Relaxed crystal structures

CoTcF6 (R-3), relaxed in r2SCAN+U:
{"group": "R-3", "cell": {"a": 5.138, "c": 13.727}, "sites": [["Co", "3a", 0, 0, 0], ["Tc", "3b", 0, 0, 0.5], ["F", "18f", 0.301, 0.3433, 0.0847]]}

CoMnF6 (R-3), relaxed in PBE+U:
{"group": "R-3", "cell": {"a": 5.187, "c": 13.345}, "sites": [["Co", "3a", 0, 0, 0], ["Mn", "3b", 0, 0, 0.5], ["F", "18f", 0.2831, 0.3539, 0.0871]]}

CoMnF6 (R-3), relaxed in HSE06:
{"group": "R-3", "cell": {"a": 5.16, "c": 13.161}, "sites": [["Co", "3a", 0, 0, 0], ["Mn", "3b", 0, 0, 0.5], ["F", "18f", 0.2752, 0.3562, 0.0877]]}
